Relaxed structures: R3m RbIO3(11-20) on Fd-3m C(110)

1 cell of RbIO3(11-20) on 3 of C(110), with [1-10-1] along [1-1-2]; the film is strained by −2.4% and −2.6% in the plane and +1.8% along its normal. The learned potential PET-MAD placed the film on the substrate, for up to three pairs of terminations. DFT then relaxed up to 6 Å on each side of the interface, with the rest of the substrate held and the rest of the film rigid, and the same atoms of each slab alone.

The interface (66 C, 6 H, 6 I, 18 O and 6 Rb atoms), relaxed in r2SCAN+rVV10:
102
Lattice="2.5165 3.5588 0 -5.0329 3.5588 0 0 0 48" pbc="T T F"
H -0.001 1.197 7.418
H -3.775 3.25 7.418
H -1.259 3.25 7.418
H 1.258 3.25 7.418
H -2.518 4.755 7.418
H -0.001 4.755 7.418
C -2.517 1.797 8.329
C 0 1.797 8.329
C -1.258 2.65 8.33
C 1.258 2.65 8.33
C -2.517 5.356 8.329
C -1.258 6.209 8.33
C 0 0.886 9.558
C -3.775 3.561 9.558
C -1.259 3.561 9.558
C 1.258 3.561 9.558
C -2.517 4.444 9.558
C 0 4.444 9.558
C 0 1.778 10.814
C -1.259 2.669 10.814
C 1.258 2.669 10.814
C -2.516 5.337 10.814
C 0 5.337 10.814
C -1.259 6.228 10.814
C 0 0.89 12.068
C -3.775 3.559 12.068
C -1.258 3.559 12.068
C 1.258 3.559 12.068
C -2.517 4.449 12.068
C 0 4.449 12.068
C -2.516 1.779 13.327
C 0 1.779 13.327
C -3.775 2.669 13.327
C -1.258 2.669 13.327
C 1.258 2.669 13.327
C -2.517 5.338 13.327
C 0 0.89 14.585
C -3.775 3.559 14.585
C -1.258 3.559 14.585
C 1.258 3.559 14.585
C -2.517 4.449 14.585
C 0 4.449 14.585
C -2.516 1.779 15.843
C 0 1.779 15.843
C -3.775 2.669 15.843
C -1.258 2.669 15.843
C 1.258 2.669 15.843
C -2.517 5.338 15.843
C 0 0.89 17.101
C -3.775 3.559 17.101
C -1.258 3.559 17.101
C 1.258 3.559 17.101
C -2.517 4.449 17.101
C 0 4.449 17.101
C -2.517 1.784 18.356
C -0.008 1.78 18.354
C -3.774 2.673 18.36
C -1.262 2.668 18.363
C 1.251 2.668 18.362
C -2.52 5.349 18.351
C -0.003 0.87 19.616
C -3.779 3.58 19.602
C 1.255 3.587 19.648
C -2.518 4.428 19.645
C -1.26 3.597 19.667
C -0.003 4.431 19.656
C -1.271 2.55 20.727
C -2.553 5.451 20.711
C -0.007 1.816 20.79
C -2.492 1.871 20.762
C 1.269 2.57 20.77
C -3.775 2.681 20.847
O -3.684 3.345 22.08
I -0.258 0.809 22.967
O 0.407 2.402 23.533
Rb -1.65 4.35 23.669
O -4.647 3.501 24.454
O -2.063 1.846 25.213
Rb 0.719 2.629 26.475
I -2.968 2.619 26.578
O -2.11 4.232 26.595
O -2.083 1.802 27.93
O -4.603 3.584 28.492
I -0.493 0.885 29.82
O 0.246 2.556 29.818
Rb -1.863 4.457 29.821
O -4.6 3.581 31.144
O -2.086 1.804 31.706
I -3.009 2.665 33.034
Rb 0.653 2.678 33.035
O -2.271 4.335 33.032
O -2.083 1.802 34.358
O -4.603 3.584 34.92
I -0.496 0.859 36.266
O 0.38 2.477 36.253
Rb -1.882 4.418 36.259
O -4.688 3.674 37.713
O -2.265 1.893 37.948
Rb 0.73 2.625 39.38
I -2.859 2.565 39.544
O -2.081 4.23 39.478
O -1.728 1.684 40.649

The strained slab of R3m RbIO3(11-20) alone (6 I, 18 O and 6 Rb atoms), relaxed in r2SCAN+rVV10:
30
Lattice="2.5165 3.5588 0 -5.0329 3.5588 0 0 0 32" pbc="T T F"
O -4.085 3.438 6.803
I -0.165 0.764 7.896
O 0.618 2.414 7.951
Rb -1.611 4.372 8.043
O -4.601 3.66 9.476
O -1.999 1.86 9.726
I -2.831 2.601 11.163
Rb 0.822 2.608 11.179
O -1.958 4.202 11.17
O -1.912 1.777 12.501
O -4.431 3.559 13.063
I -0.321 0.861 14.392
O 0.417 2.532 14.389
Rb -1.692 4.433 14.393
O -4.428 3.557 15.715
O -1.915 1.78 16.277
I -2.838 2.64 17.605
Rb 0.824 2.653 17.607
O -2.099 4.311 17.604
O -1.912 1.777 18.929
O -4.431 3.559 19.491
I -0.324 0.835 20.837
O 0.552 2.453 20.824
Rb -1.71 4.394 20.83
O -4.516 3.65 22.284
O -2.094 1.869 22.519
Rb 0.902 2.601 23.951
O -1.91 4.206 24.049
I -2.687 2.541 24.115
O -1.557 1.66 25.221
